Relaxed structures from a DFT study of SiCl adsorbed on Si-terminated ZrSi2(021) (axes c < a < b)

They can include metastable forms and reference structures, such as a clean host or a free molecule. Learned potentials proposed many of the starting structures, and made any amorphous part.

A slab (ClSi37Zr18), relaxed in rev-vdW-DF2 with the first 30 atoms held:
56
Lattice="9.9472 0 0 -3.7619 9.2084 0 0 0 25" pbc="T T F"
Si 2.498 0.55 6
Si 4.559 3.619 6
Si 6.621 6.689 6
Si 7.399 1.712 6.352
Si -0.487 4.781 6.352
Si 1.575 7.851 6.352
Zr 9.669 0.187 7.045
Zr 1.783 3.256 7.045
Zr 3.845 6.326 7.045
Zr 4.782 1.242 7.301
Zr 6.844 4.311 7.301
Zr -1.041 7.381 7.301
Si -0.833 2.787 7.994
Si 1.229 5.856 7.994
Si 3.291 8.926 7.994
Si 2.007 0.879 8.345
Si 4.068 3.949 8.345
Si 6.13 7.018 8.345
Si 5.917 2.707 9.291
Si -1.969 5.777 9.291
Si 0.093 8.846 9.291
Si 8.756 0.8 9.642
Si 0.871 3.869 9.642
Si 2.932 6.939 9.642
Zr 3.141 2.345 10.335
Zr 5.202 5.414 10.335
Zr -2.683 8.484 10.335
Zr 6.14 0.33 10.591
Zr 8.202 3.4 10.591
Zr 0.316 6.469 10.591
Si 0.509 1.891 11.264
Si 2.57 4.955 11.287
Si 4.627 8.023 11.264
Si 5.403 3.052 11.669
Si -2.465 6.106 11.654
Si -0.399 9.182 11.654
Si 7.237 1.82 12.608
Si -0.656 4.881 12.61
Si 1.418 7.97 12.61
Si -3.555 9.069 12.835
Si 2.257 2.97 13.035
Si 4.289 5.996 13.035
Zr -1.256 7.525 13.637
Zr 4.567 1.397 13.66
Zr 6.619 4.452 13.66
Zr -0.401 2.428 13.845
Zr 3.786 8.662 13.845
Zr 1.667 5.562 13.883
Si 1.883 0.922 14.447
Si 6.044 7.117 14.447
Si 3.887 4.071 14.563
Si 6.966 2.002 14.959
Si -0.846 5.006 14.953
Si 1.231 8.098 14.953
Si 9.869 0.053 15.549
Cl 9.72 0.153 17.634

A slab (ClSi37Zr18), relaxed in rev-vdW-DF2 with the first 30 atoms held:
56
Lattice="9.9472 0 0 -3.7619 9.2084 0 0 0 25" pbc="T T F"
Si 2.498 0.55 6
Si 4.559 3.619 6
Si 6.621 6.689 6
Si 7.399 1.712 6.352
Si -0.487 4.781 6.352
Si 1.575 7.851 6.352
Zr 9.669 0.187 7.045
Zr 1.783 3.256 7.045
Zr 3.845 6.326 7.045
Zr 4.782 1.242 7.301
Zr 6.844 4.311 7.301
Zr -1.041 7.381 7.301
Si -0.833 2.787 7.994
Si 1.229 5.856 7.994
Si 3.291 8.926 7.994
Si 2.007 0.879 8.345
Si 4.068 3.949 8.345
Si 6.13 7.018 8.345
Si 5.917 2.707 9.291
Si -1.969 5.777 9.291
Si 0.093 8.846 9.291
Si 8.756 0.8 9.642
Si 0.871 3.869 9.642
Si 2.932 6.939 9.642
Zr 3.141 2.345 10.335
Zr 5.202 5.414 10.335
Zr -2.683 8.484 10.335
Zr 6.14 0.33 10.591
Zr 8.202 3.4 10.591
Zr 0.316 6.469 10.591
Si 0.513 1.884 11.273
Si 2.581 4.948 11.297
Si 4.635 8.02 11.273
Si 5.399 3.056 11.664
Si -2.488 6.134 11.655
Si -0.434 9.192 11.655
Si 7.205 1.842 12.642
Si -0.666 4.907 12.583
Si 1.391 7.969 12.583
Si 2.236 2.913 12.974
Si 4.334 6.035 12.975
Si -3.579 9.085 12.977
Zr 4.524 1.376 13.641
Zr 6.623 4.5 13.642
Zr -1.284 7.544 13.646
Zr -0.384 2.504 13.859
Zr 1.639 5.581 13.854
Zr 3.722 8.615 13.859
Si 1.791 0.987 14.51
Si 3.822 4.11 14.458
Si 5.948 7.176 14.51
Si -0.858 5.03 14.925
Si 1.204 8.1 14.925
Si 7.069 1.93 15.017
Si 5.29 3.138 15.844
Cl 5.169 3.197 17.915
